Relaxed structures from a DFT study of these cases:
- the reaction N-H* + HfI4 → N-HfI3* + HI on AlN(0001), with NH2 on three in four of the top Al atoms and NH3 on the rest
- HfI4 adsorbed on AlN(0001), with NH2 on three in four of the top Al atoms and NH3 on the rest

They can include metastable forms and reference structures, such as a clean host or a free molecule. Learned potentials proposed many of the starting structures, and made any amorphous part.

A slab (Al48H36HfI4N60), relaxed in r2SCAN+rVV10 with the first 57 atoms held:
149
Lattice="10.7517 0 0 -5.3759 9.3113 0 0 0 30" pbc="T T F"
H 1.787 0.009 6
H -0.886 1.552 6
H 1.786 3.095 6
H 7.163 3.113 6
H 4.49 4.656 6
H 1.787 6.216 6
H 7.163 6.199 6
H -0.885 7.759 6
H 1.787 9.303 6
N 7.169 0.002 7.022
N 4.48 1.552 7.023
N 9.854 1.552 7.022
N 1.793 3.106 7.022
N 7.169 3.103 7.022
N -0.896 4.656 7.023
N 4.478 4.656 7.022
N -3.583 6.209 7.023
N 1.793 6.206 7.022
N -0.897 7.76 7.023
N 4.48 7.759 7.023
N -3.583 9.31 7.023
Al 3.621 0.063 7.587
Al 0.896 1.552 7.617
Al 6.199 1.552 7.587
Al 3.62 3.04 7.587
Al -1.755 3.167 7.587
Al 0.823 4.656 7.587
Al 6.272 4.656 7.617
Al -1.755 6.144 7.587
Al 3.62 6.271 7.587
Al 0.896 7.76 7.617
Al 6.199 7.759 7.587
Al 3.621 9.248 7.587
N 3.584 0 9.482
N 8.96 0 9.482
N 0.896 1.552 9.482
N 6.272 1.552 9.482
N -1.792 3.104 9.482
N 3.584 3.104 9.482
N 0.896 4.656 9.482
N 6.272 4.656 9.482
N -1.792 6.208 9.482
N 3.584 6.208 9.482
N -4.48 7.759 9.482
N 0.896 7.759 9.482
Al 1.792 0 10.07
Al 7.168 0 10.07
Al -0.896 1.552 10.07
Al 4.48 1.552 10.07
Al 1.792 3.104 10.07
Al 7.168 3.104 10.07
Al -0.896 4.656 10.07
Al 4.48 4.656 10.07
Al -3.584 6.208 10.07
Al 1.792 6.208 10.07
Al -0.896 7.759 10.07
Al 4.48 7.759 10.07
N 1.787 0.006 11.947
N 1.785 3.099 11.948
N 4.485 4.652 11.947
N 1.789 6.216 11.945
N 7.169 6.202 11.948
N -0.889 7.763 11.948
N 7.169 0 11.954
N 4.479 1.55 11.955
N -0.896 1.55 11.954
N 7.167 3.106 11.959
N -0.894 4.656 11.955
N 4.48 7.759 11.957
Al 8.959 0 12.57
Al 6.271 1.548 12.561
Al 0.892 1.552 12.586
Al -1.787 3.103 12.562
Al 3.575 3.105 12.56
Al 0.905 4.66 12.561
Al 6.27 4.66 12.58
Al -1.788 6.216 12.562
Al 3.58 6.198 12.556
Al -4.471 7.759 12.558
Al 0.898 7.763 12.585
Al -1.8 9.305 12.562
N 3.567 3.098 14.435
N 0.909 4.673 14.436
N -1.777 6.22 14.436
N 3.584 6.189 14.429
N -4.467 7.751 14.431
N -1.812 9.309 14.438
N 6.265 1.549 14.454
N 0.873 1.552 14.467
N -1.784 3.107 14.455
N 6.275 4.652 14.465
N 0.907 7.781 14.463
N 3.586 9.305 14.466
Al 4.463 1.545 14.981
Al 7.176 3.092 15.033
Al -0.879 4.667 14.983
Al 4.489 7.739 14.969
Al 1.772 0.002 15.079
Al 7.176 0.018 15.092
Al 9.836 1.552 15.094
Al 1.77 3.111 15.083
Al 4.479 4.636 15.072
Al -3.566 6.201 15.076
Al 1.801 6.228 15.077
Al -0.89 7.782 15.082
N 1.791 0.142 16.923
N 4.274 1.619 16.895
N 7.187 3.07 16.918
N 1.628 3.209 16.896
N 4.409 4.597 16.91
N -0.843 4.844 16.897
N -3.442 6.205 16.906
N 1.681 6.294 16.919
N 4.654 7.463 16.859
N -0.894 7.955 16.895
N 7.257 0.177 16.986
N 9.661 1.542 16.99
H 4.361 6.475 17.015
H 3.353 1.156 17.086
H 0.005 5.419 17.101
H 5.66 7.437 17.065
H 4.2 2.601 17.179
H 6.207 3.175 17.195
H 7.525 3.997 17.196
H -1.678 5.368 17.188
H 9.961 0.631 17.339
H -0.337 2.148 17.329
H 3.529 4.291 17.314
H -2.742 6.822 17.305
H 2.495 8.757 17.345
H 0.968 9.154 17.31
H 1.138 0.75 17.394
H 1.424 4.072 17.375
H 1.426 7.158 17.372
H -1.515 8.581 17.383
H -0.765 4.049 17.536
H 2.372 5.867 17.521
H -3.484 8.646 17.523
H 4.919 1.176 17.558
H 1.873 2.533 17.601
H -0.446 7.39 17.599
H 4.241 7.984 17.65
H 5.073 4.693 17.671
H 6.782 5.8 17.671
Hf 7.933 1.776 18.593
I 5.675 0.517 19.914
I -0.601 3.075 19.923
I 6.581 4.114 19.913
I 3.888 8.738 19.853

A slab (Al48H36HfI4N60), relaxed in r2SCAN+rVV10 with the first 57 atoms held:
149
Lattice="10.7517 0 0 -5.3759 9.3113 0 0 0 30" pbc="T T F"
H 1.787 0.009 6
H -0.886 1.552 6
H 1.786 3.095 6
H 7.163 3.113 6
H 4.49 4.656 6
H 1.787 6.216 6
H 7.163 6.199 6
H -0.885 7.759 6
H 1.787 9.303 6
N 7.169 0.002 7.022
N 4.48 1.552 7.023
N 9.854 1.552 7.022
N 1.793 3.106 7.022
N 7.169 3.103 7.022
N -0.896 4.656 7.023
N 4.478 4.656 7.022
N -3.583 6.209 7.023
N 1.793 6.206 7.022
N -0.897 7.76 7.023
N 4.48 7.759 7.023
N -3.583 9.31 7.023
Al 3.621 0.063 7.587
Al 0.896 1.552 7.617
Al 6.199 1.552 7.587
Al 3.62 3.04 7.587
Al -1.755 3.167 7.587
Al 0.823 4.656 7.587
Al 6.272 4.656 7.617
Al -1.755 6.144 7.587
Al 3.62 6.271 7.587
Al 0.896 7.76 7.617
Al 6.199 7.759 7.587
Al 3.621 9.248 7.587
N 3.584 0 9.482
N 8.96 0 9.482
N 0.896 1.552 9.482
N 6.272 1.552 9.482
N -1.792 3.104 9.482
N 3.584 3.104 9.482
N 0.896 4.656 9.482
N 6.272 4.656 9.482
N -1.792 6.208 9.482
N 3.584 6.208 9.482
N -4.48 7.759 9.482
N 0.896 7.759 9.482
Al 1.792 0 10.07
Al 7.168 0 10.07
Al -0.896 1.552 10.07
Al 4.48 1.552 10.07
Al 1.792 3.104 10.07
Al 7.168 3.104 10.07
Al -0.896 4.656 10.07
Al 4.48 4.656 10.07
Al -3.584 6.208 10.07
Al 1.792 6.208 10.07
Al -0.896 7.759 10.07
Al 4.48 7.759 10.07
N 1.791 0.003 11.941
N 1.789 3.1 11.942
N 4.483 4.656 11.943
N -3.581 6.203 11.943
N 9.855 1.549 11.956
N 4.484 1.551 11.962
N 7.162 3.101 11.963
N -0.895 4.655 11.953
N 1.786 6.217 11.951
N -0.884 7.758 11.952
N 4.478 7.767 11.96
N 1.786 9.307 11.95
Al 3.58 6.203 12.548
Al 8.94 0.006 12.58
Al 6.277 1.535 12.582
Al 0.899 1.552 12.573
Al -1.79 3.103 12.556
Al 3.577 3.109 12.559
Al 0.904 4.655 12.558
Al 6.268 4.664 12.568
Al -1.79 6.213 12.565
Al -4.47 7.759 12.552
Al 0.901 7.769 12.608
Al -1.795 9.302 12.556
N 0.9 1.55 14.442
N -1.795 3.109 14.446
N 3.573 3.111 14.434
N 0.903 4.656 14.432
N 6.267 4.664 14.446
N -1.786 6.211 14.444
N 3.586 6.201 14.419
N -4.465 7.748 14.425
N -1.801 9.301 14.426
N 8.93 0.003 14.471
N 6.279 1.534 14.489
N 0.908 7.778 14.498
Al 4.485 7.753 14.938
Al 4.457 1.549 14.961
Al 7.166 3.116 14.987
Al -0.883 4.66 14.984
Al -0.883 1.547 15.063
Al 1.775 3.105 15.092
Al 4.471 4.66 15.062
Al -3.576 6.201 15.085
Al 1.801 6.206 15.065
Al -0.898 7.77 15.084
Al -3.59 9.307 15.062
Al 1.802 9.304 15.232
N 4.561 7.785 16.841
N 1.829 0.109 16.909
N 9.855 1.415 16.878
N 4.274 1.544 16.862
N 6.956 3.053 16.899
N 1.702 3.156 16.915
N 4.486 4.515 16.911
N -0.878 4.745 16.919
N 7.184 6.119 16.926
N 1.694 6.191 16.891
N -0.91 7.896 16.904
H 3.349 1.082 17.072
H 6.047 3.529 17.114
H 4.594 8.779 17.135
N 7.098 0.041 17.196
H 6.867 2.065 17.181
H 3.592 4.141 17.23
H -1.715 5.247 17.232
H -0.027 5.286 17.181
H 5.416 7.335 17.185
H 0.786 8.871 17.229
H 0.991 0.541 17.286
H 4.265 2.468 17.289
H 3.761 7.364 17.308
H 4.966 1.006 17.376
H 8.982 1.368 17.379
H -0.276 1.982 17.44
H -0.838 3.85 17.403
H 1.541 7.066 17.37
H -1.554 8.461 17.434
H -3.441 8.569 17.443
H 1.85 2.37 17.53
H 7.649 3.432 17.543
H 1.46 3.96 17.469
H 4.7 5.284 17.533
H 6.66 5.519 17.542
H 2.323 5.666 17.48
H -2.957 6.702 17.483
H -0.483 7.256 17.56
Hf 7.315 0.106 19.239
I 8.657 2.571 19.939
I 0.636 7.095 20.143
I 5.038 1.472 20.159
I 4.305 8.2 20.152

A slab (Al48H36HfI4N60), relaxed in r2SCAN+rVV10 with the first 57 atoms held:
149
Lattice="10.7517 0 0 -5.3759 9.3113 0 0 0 30" pbc="T T F"
H 1.787 0.009 6
H -0.886 1.552 6
H 1.786 3.095 6
H 7.163 3.113 6
H 4.49 4.656 6
H 1.787 6.216 6
H 7.163 6.199 6
H -0.885 7.759 6
H 1.787 9.303 6
N 7.169 0.002 7.022
N 4.48 1.552 7.023
N 9.854 1.552 7.022
N 1.793 3.106 7.022
N 7.169 3.103 7.022
N -0.896 4.656 7.023
N 4.478 4.656 7.022
N -3.583 6.209 7.023
N 1.793 6.206 7.022
N -0.897 7.76 7.023
N 4.48 7.759 7.023
N -3.583 9.31 7.023
Al 3.621 0.063 7.587
Al 0.896 1.552 7.617
Al 6.199 1.552 7.587
Al 3.62 3.04 7.587
Al -1.755 3.167 7.587
Al 0.823 4.656 7.587
Al 6.272 4.656 7.617
Al -1.755 6.144 7.587
Al 3.62 6.271 7.587
Al 0.896 7.76 7.617
Al 6.199 7.759 7.587
Al 3.621 9.248 7.587
N 3.584 0 9.482
N 8.96 0 9.482
N 0.896 1.552 9.482
N 6.272 1.552 9.482
N -1.792 3.104 9.482
N 3.584 3.104 9.482
N 0.896 4.656 9.482
N 6.272 4.656 9.482
N -1.792 6.208 9.482
N 3.584 6.208 9.482
N -4.48 7.759 9.482
N 0.896 7.759 9.482
Al 1.792 0 10.07
Al 7.168 0 10.07
Al -0.896 1.552 10.07
Al 4.48 1.552 10.07
Al 1.792 3.104 10.07
Al 7.168 3.104 10.07
Al -0.896 4.656 10.07
Al 4.48 4.656 10.07
Al -3.584 6.208 10.07
Al 1.792 6.208 10.07
Al -0.896 7.759 10.07
Al 4.48 7.759 10.07
N 7.167 0.002 11.945
N 1.785 3.098 11.95
N 4.488 4.658 11.949
N 1.791 6.209 11.945
N -0.897 7.761 11.945
N 1.793 0.003 11.953
N -0.892 1.549 11.952
N 4.479 1.555 11.963
N 7.165 3.104 11.954
N -0.901 4.654 11.957
N 7.169 6.201 11.952
N 4.484 7.762 11.957
Al 0.893 7.764 12.546
Al 8.957 0.004 12.566
Al 0.894 1.547 12.59
Al 6.276 1.552 12.57
Al 3.577 3.116 12.562
Al 8.956 3.093 12.569
Al 0.896 4.653 12.553
Al 6.276 4.654 12.591
Al -1.794 6.212 12.567
Al 3.587 6.206 12.552
Al -4.468 7.757 12.567
Al -1.794 9.308 12.568
N 3.57 3.128 14.438
N 8.957 3.091 14.449
N 0.892 4.667 14.435
N 3.577 6.216 14.434
N -4.466 7.756 14.445
N 0.893 7.765 14.409
N 0.894 1.544 14.47
N 6.273 1.539 14.461
N 6.278 4.653 14.471
N -1.781 6.218 14.454
N -1.781 9.305 14.459
N 3.569 9.307 14.453
Al 4.471 1.567 14.981
Al -0.9 4.654 14.98
Al 1.779 6.231 15
Al 4.485 7.762 14.975
Al 9.85 1.547 15.105
Al 1.782 3.111 15.08
Al 7.167 3.096 15.097
Al 4.478 4.668 15.082
Al -3.579 6.21 15.103
Al -0.867 7.76 15.063
Al -3.576 9.308 15.095
Al 1.778 9.285 15.068
N 9.834 1.541 16.929
N 4.312 1.839 16.862
N 1.724 3.025 16.91
N 7.268 3.152 16.945
N -0.98 4.532 16.9
N 4.568 4.667 16.915
N -3.578 6.211 16.927
N 1.767 6.255 16.894
N 4.639 7.77 16.89
N -3.677 9.248 16.943
H 3.296 1.988 17.033
H 4.671 2.805 17.028
N -0.727 7.787 16.967
N 1.686 9.17 16.973
H -1.886 4.028 17.095
H 5.524 8.313 17.085
H -0.23 3.93 17.241
H 1.41 5.34 17.179
H 2.743 6.14 17.179
H 4.809 6.821 17.226
H 7.949 0.238 17.318
H 6.415 0.578 17.297
H 0.911 2.526 17.265
H 5.402 5.118 17.283
H -1.503 7.215 17.312
H -1.018 8.711 17.287
H 1.666 0.834 17.41
H 6.502 3.616 17.416
H -0.423 0.877 17.505
H 9.254 2.082 17.547
H 7.43 2.311 17.482
H -0.993 5.339 17.529
H 7.494 5.439 17.491
H 3.943 8.166 17.527
H -3.031 8.694 17.489
H -3.718 6.986 17.553
H 4.643 1.29 17.67
H 2.112 3.568 17.674
H 3.89 4.605 17.667
Hf 0.999 7.558 18.583
I 5.083 0.583 19.869
I 2.286 5.209 19.899
I -1.256 6.283 19.902
I 3.274 8.784 19.905

A slab (Al48H36HfI4N60), relaxed in r2SCAN+rVV10 with the first 57 atoms held:
149
Lattice="10.7517 0 0 -5.3759 9.3113 0 0 0 30" pbc="T T F"
H 1.787 0.009 6
H -0.886 1.552 6
H 1.786 3.095 6
H 7.163 3.113 6
H 4.49 4.656 6
H 1.787 6.216 6
H 7.163 6.199 6
H -0.885 7.759 6
H 1.787 9.303 6
N 7.169 0.002 7.022
N 4.48 1.552 7.023
N 9.854 1.552 7.022
N 1.793 3.106 7.022
N 7.169 3.103 7.022
N -0.896 4.656 7.023
N 4.478 4.656 7.022
N -3.583 6.209 7.023
N 1.793 6.206 7.022
N -0.897 7.76 7.023
N 4.48 7.759 7.023
N -3.583 9.31 7.023
Al 3.621 0.063 7.587
Al 0.896 1.552 7.617
Al 6.199 1.552 7.587
Al 3.62 3.04 7.587
Al -1.755 3.167 7.587
Al 0.823 4.656 7.587
Al 6.272 4.656 7.617
Al -1.755 6.144 7.587
Al 3.62 6.271 7.587
Al 0.896 7.76 7.617
Al 6.199 7.759 7.587
Al 3.621 9.248 7.587
N 3.584 0 9.482
N 8.96 0 9.482
N 0.896 1.552 9.482
N 6.272 1.552 9.482
N -1.792 3.104 9.482
N 3.584 3.104 9.482
N 0.896 4.656 9.482
N 6.272 4.656 9.482
N -1.792 6.208 9.482
N 3.584 6.208 9.482
N -4.48 7.759 9.482
N 0.896 7.759 9.482
Al 1.792 0 10.07
Al 7.168 0 10.07
Al -0.896 1.552 10.07
Al 4.48 1.552 10.07
Al 1.792 3.104 10.07
Al 7.168 3.104 10.07
Al -0.896 4.656 10.07
Al 4.48 4.656 10.07
Al -3.584 6.208 10.07
Al 1.792 6.208 10.07
Al -0.896 7.759 10.07
Al 4.48 7.759 10.07
N 1.79 0.007 11.947
N 1.788 3.097 11.947
N 4.481 4.651 11.946
N 1.789 6.214 11.949
N 7.169 6.202 11.945
N -0.888 7.76 11.946
N 7.168 0.001 11.953
N -0.897 1.553 11.955
N 4.483 1.553 11.958
N 7.167 3.107 11.96
N -0.898 4.653 11.959
N 4.481 7.761 11.954
Al 8.958 0.001 12.563
Al 0.891 1.554 12.579
Al 6.275 1.552 12.576
Al 3.576 3.105 12.57
Al 8.958 3.101 12.575
Al 0.902 4.653 12.557
Al 6.267 4.66 12.578
Al -1.791 6.215 12.563
Al 3.584 6.2 12.553
Al -4.47 7.757 12.552
Al 0.897 7.765 12.58
Al -1.792 9.306 12.557
N 0.903 4.658 14.431
N -1.784 6.219 14.441
N 3.588 6.201 14.427
N -4.467 7.754 14.424
N -1.795 9.306 14.429
N 0.876 1.55 14.459
N 6.28 1.551 14.47
N 3.564 3.097 14.451
N 8.961 3.098 14.476
N 6.259 4.669 14.453
N 0.905 7.777 14.46
N 3.588 9.303 14.455
Al 1.787 0 15.041
Al 4.473 1.543 14.992
Al -0.886 4.664 14.982
Al 1.799 6.217 15.04
Al 4.492 7.742 14.971
Al 9.852 1.528 15.089
Al 1.765 3.105 15.095
Al 7.156 3.132 15.073
Al 4.467 4.649 15.088
Al -3.577 6.208 15.072
Al -0.888 7.78 15.093
Al 1.813 9.304 15.095
N 1.81 0.132 16.868
N 4.298 1.601 16.909
N 7.104 3.054 16.923
N 1.555 3.158 16.917
N 4.41 4.505 16.922
N -0.841 4.907 16.893
N 7.051 6.214 16.92
N 1.656 6.252 16.868
N 4.629 7.693 16.887
N -0.869 7.96 16.913
N 7.244 0.188 17.013
H 6.965 1.197 17.011
N 9.624 1.578 17.013
H 8.95 2.346 16.999
H 3.376 1.151 17.105
H 0.056 5.443 17.055
H 5.465 7.086 17.096
H 4.282 2.587 17.207
H -1.615 5.51 17.175
H 1.163 0.746 17.34
H 6.174 3.268 17.282
H 3.507 4.281 17.321
H 1.532 7.132 17.347
H 4.881 8.593 17.298
H 1.032 9.008 17.348
H -0.28 2.033 17.372
H 1.406 4.027 17.406
H 6.933 5.334 17.404
H 2.338 5.766 17.433
H 3.829 7.338 17.412
H -1.561 8.514 17.391
H 4.96 1.13 17.525
H -3.093 6.787 17.492
H -3.526 8.636 17.473
H 1.905 2.498 17.595
H 7.716 3.552 17.563
H -0.821 4.138 17.565
H 4.888 5.115 17.569
H -0.425 7.37 17.6
Hf 8.428 0.804 18.854
I 0.257 0.267 19.945
I -1.729 3.448 19.926
I 2.564 7.521 19.911
I 5.913 1.367 20.053

A slab (Al48H36HfI4N60), relaxed in r2SCAN+rVV10 with the first 57 atoms held:
149
Lattice="10.7517 0 0 -5.3759 9.3113 0 0 0 30" pbc="T T F"
H 1.787 0.009 6
H -0.886 1.552 6
H 1.786 3.095 6
H 7.163 3.113 6
H 4.49 4.656 6
H 1.787 6.216 6
H 7.163 6.199 6
H -0.885 7.759 6
H 1.787 9.303 6
N 7.169 0.002 7.022
N 4.48 1.552 7.023
N 9.854 1.552 7.022
N 1.793 3.106 7.022
N 7.169 3.103 7.022
N -0.896 4.656 7.023
N 4.478 4.656 7.022
N -3.583 6.209 7.023
N 1.793 6.206 7.022
N -0.897 7.76 7.023
N 4.48 7.759 7.023
N -3.583 9.31 7.023
Al 3.621 0.063 7.587
Al 0.896 1.552 7.617
Al 6.199 1.552 7.587
Al 3.62 3.04 7.587
Al -1.755 3.167 7.587
Al 0.823 4.656 7.587
Al 6.272 4.656 7.617
Al -1.755 6.144 7.587
Al 3.62 6.271 7.587
Al 0.896 7.76 7.617
Al 6.199 7.759 7.587
Al 3.621 9.248 7.587
N 3.584 0 9.482
N 8.96 0 9.482
N 0.896 1.552 9.482
N 6.272 1.552 9.482
N -1.792 3.104 9.482
N 3.584 3.104 9.482
N 0.896 4.656 9.482
N 6.272 4.656 9.482
N -1.792 6.208 9.482
N 3.584 6.208 9.482
N -4.48 7.759 9.482
N 0.896 7.759 9.482
Al 1.792 0 10.07
Al 7.168 0 10.07
Al -0.896 1.552 10.07
Al 4.48 1.552 10.07
Al 1.792 3.104 10.07
Al 7.168 3.104 10.07
Al -0.896 4.656 10.07
Al 4.48 4.656 10.07
Al -3.584 6.208 10.07
Al 1.792 6.208 10.07
Al -0.896 7.759 10.07
Al 4.48 7.759 10.07
N 1.793 0.007 11.949
N -0.891 1.549 11.948
N 1.788 3.101 11.95
N 7.164 3.108 11.947
N -0.896 4.656 11.947
N 1.796 6.207 11.95
N 7.165 0.001 11.956
N 4.482 1.555 11.959
N 4.485 4.653 11.954
N 7.161 6.202 11.953
N -0.894 7.759 11.95
N 4.478 7.76 11.955
Al 8.958 3.101 12.549
Al 3.583 0.002 12.557
Al 8.959 0.004 12.566
Al 0.896 1.555 12.581
Al 6.277 1.56 12.573
Al 3.576 3.109 12.574
Al 6.27 4.649 12.589
Al 0.896 4.656 12.568
Al -1.795 6.202 12.553
Al 3.589 6.2 12.574
Al -4.479 7.765 12.557
Al 0.901 7.753 12.565
N 8.957 3.097 14.416
N 0.887 4.662 14.444
N -1.798 6.201 14.433
N 0.89 7.747 14.44
N -4.481 7.774 14.433
N -1.786 9.308 14.446
N 8.955 0.008 14.452
N 0.89 1.55 14.461
N 6.277 1.571 14.465
N 3.567 3.101 14.454
N 6.279 4.644 14.474
N 3.6 6.201 14.458
Al 4.476 1.559 14.997
Al -0.903 4.628 15.029
Al 7.155 6.215 15.043
Al -0.899 7.738 14.988
Al 4.48 7.771 15.005
Al 1.784 0.007 15.072
Al 7.152 0 15.06
Al -0.902 1.575 15.059
Al 1.764 3.109 15.1
Al 7.201 3.113 15.099
Al 4.487 4.638 15.109
Al 1.796 6.202 15.07
N 4.51 1.582 16.946
N 9.696 1.573 16.95
N 1.66 3.157 16.906
N 4.472 4.411 16.934
N -1.088 4.628 16.906
N 7.011 6.225 16.862
N 1.943 6.28 16.899
N -0.942 7.85 16.935
N 1.592 9.142 16.869
N -3.494 9.221 16.911
N 7.371 3.012 17.002
N 4.495 7.665 16.953
H -1.887 5.248 17.087
H 1.85 8.186 17.126
H 8.975 0.885 17.181
H 4.659 2.58 17.204
H 5.301 7.042 17.17
H 3.612 7.213 17.241
H -1.794 8.406 17.169
H -0.084 8.395 17.172
H 5.276 1.026 17.332
H -0.198 1.181 17.335
H 7.135 2.057 17.256
H 3.596 4.046 17.305
H -0.281 5.094 17.317
H 2.595 5.607 17.284
H 3.648 1.28 17.395
H 1.498 4.02 17.406
H 6.826 5.384 17.39
H -3.951 8.442 17.361
H 6.618 3.524 17.461
H -3.233 6.795 17.523
H -0.936 7.031 17.542
H 4.608 8.502 17.518
H 1.743 0.665 17.572
H 1.583 2.44 17.613
H 1.226 6.366 17.612
H 7.195 0.364 17.708
H 4.917 4.956 17.661
Hf -1.53 3.146 18.56
I 7.561 1.151 19.947
I 0.526 1.443 19.875
I 7.293 4.868 19.914
I 0.257 5.145 19.851

A slab (Al48H36HfI4N60), relaxed in r2SCAN+rVV10 with the first 57 atoms held:
149
Lattice="10.7517 0 0 -5.3759 9.3113 0 0 0 30" pbc="T T F"
H 1.787 0.009 6
H -0.886 1.552 6
H 1.786 3.095 6
H 7.163 3.113 6
H 4.49 4.656 6
H 1.787 6.216 6
H 7.163 6.199 6
H -0.885 7.759 6
H 1.787 9.303 6
N 7.169 0.002 7.022
N 4.48 1.552 7.023
N 9.854 1.552 7.022
N 1.793 3.106 7.022
N 7.169 3.103 7.022
N -0.896 4.656 7.023
N 4.478 4.656 7.022
N -3.583 6.209 7.023
N 1.793 6.206 7.022
N -0.897 7.76 7.023
N 4.48 7.759 7.023
N -3.583 9.31 7.023
Al 3.621 0.063 7.587
Al 0.896 1.552 7.617
Al 6.199 1.552 7.587
Al 3.62 3.04 7.587
Al -1.755 3.167 7.587
Al 0.823 4.656 7.587
Al 6.272 4.656 7.617
Al -1.755 6.144 7.587
Al 3.62 6.271 7.587
Al 0.896 7.76 7.617
Al 6.199 7.759 7.587
Al 3.621 9.248 7.587
N 3.584 0 9.482
N 8.96 0 9.482
N 0.896 1.552 9.482
N 6.272 1.552 9.482
N -1.792 3.104 9.482
N 3.584 3.104 9.482
N 0.896 4.656 9.482
N 6.272 4.656 9.482
N -1.792 6.208 9.482
N 3.584 6.208 9.482
N -4.48 7.759 9.482
N 0.896 7.759 9.482
Al 1.792 0 10.07
Al 7.168 0 10.07
Al -0.896 1.552 10.07
Al 4.48 1.552 10.07
Al 1.792 3.104 10.07
Al 7.168 3.104 10.07
Al -0.896 4.656 10.07
Al 4.48 4.656 10.07
Al -3.584 6.208 10.07
Al 1.792 6.208 10.07
Al -0.896 7.759 10.07
Al 4.48 7.759 10.07
N 7.173 3.112 11.948
N 4.486 4.655 11.943
N 1.786 9.307 11.945
N 1.789 0.004 11.95
N -0.887 1.55 11.952
N 4.477 1.554 11.955
N 1.786 3.097 11.953
N -0.892 4.655 11.956
N -3.582 6.207 11.952
N 1.787 6.211 11.951
N -0.895 7.76 11.955
N 4.478 7.759 11.956
Al 3.578 0.001 12.558
Al 8.952 0.008 12.561
Al 0.898 1.549 12.599
Al 6.279 1.557 12.555
Al -1.785 3.097 12.568
Al 3.577 3.114 12.561
Al 0.902 4.653 12.572
Al 6.271 4.657 12.575
Al -1.789 6.204 12.56
Al 3.58 6.197 12.558
Al -4.478 7.762 12.556
Al 0.896 7.76 12.582
N 3.573 0.005 14.447
N 8.942 0.002 14.435
N 6.276 1.568 14.423
N -1.771 3.096 14.447
N 3.577 3.119 14.436
N 3.582 6.19 14.432
N -4.48 7.758 14.442
N 0.909 1.532 14.488
N 0.904 4.655 14.455
N 6.277 4.672 14.451
N -1.785 6.201 14.454
N 0.878 7.761 14.464
Al 4.478 1.568 14.957
Al -0.883 4.648 15.009
Al -3.573 6.219 15.042
Al 4.469 7.75 14.953
Al -0.917 7.769 15.043
Al 7.149 0.01 15.084
Al 9.856 1.533 15.1
Al 1.796 3.098 15.101
Al 7.181 3.118 15.062
Al 4.493 4.655 15.088
Al 1.793 6.217 15.077
Al -3.58 9.283 15.099
N 4.274 7.858 16.844
N 6.981 0.112 16.911
N -0.797 1.406 16.929
N 4.642 1.685 16.851
N 1.69 3.163 16.936
N 7.363 3.227 16.869
N 4.547 4.526 16.925
N -3.543 6.285 16.933
N 1.951 6.293 16.898
N -1.014 7.794 16.932
H 4.807 2.697 17.029
N -0.79 4.576 16.954
H 3.302 7.518 17.004
N -3.513 9.088 16.993
H 5.509 1.157 17.086
H -0.17 3.768 17.14
H 4.319 8.867 17.072
H 7.324 5.301 17.209
H 6.253 6.473 17.227
H -0.534 8.646 17.238
H 8.142 2.767 17.315
H 2.72 5.765 17.295
H -0.325 7.123 17.263
H -4.462 9.217 17.348
H 2.312 0.594 17.402
H 7.311 0.946 17.379
H -0.001 1.827 17.393
H 1.751 4.082 17.356
H 3.734 4.197 17.428
H -1.69 4.373 17.398
H -0.355 5.315 17.505
H 9.23 1.278 17.619
H 3.966 1.415 17.571
H 2.017 2.504 17.633
H 6.647 3.357 17.568
H 5.181 4.921 17.605
H 4.808 7.415 17.595
H 1.693 8.651 17.557
H 1.363 6.561 17.681
Hf -2.591 7.543 18.584
I 3.317 0.843 19.863
I 7.729 4.973 19.912
I 0.019 7.003 19.9
I 5.598 8.002 19.897
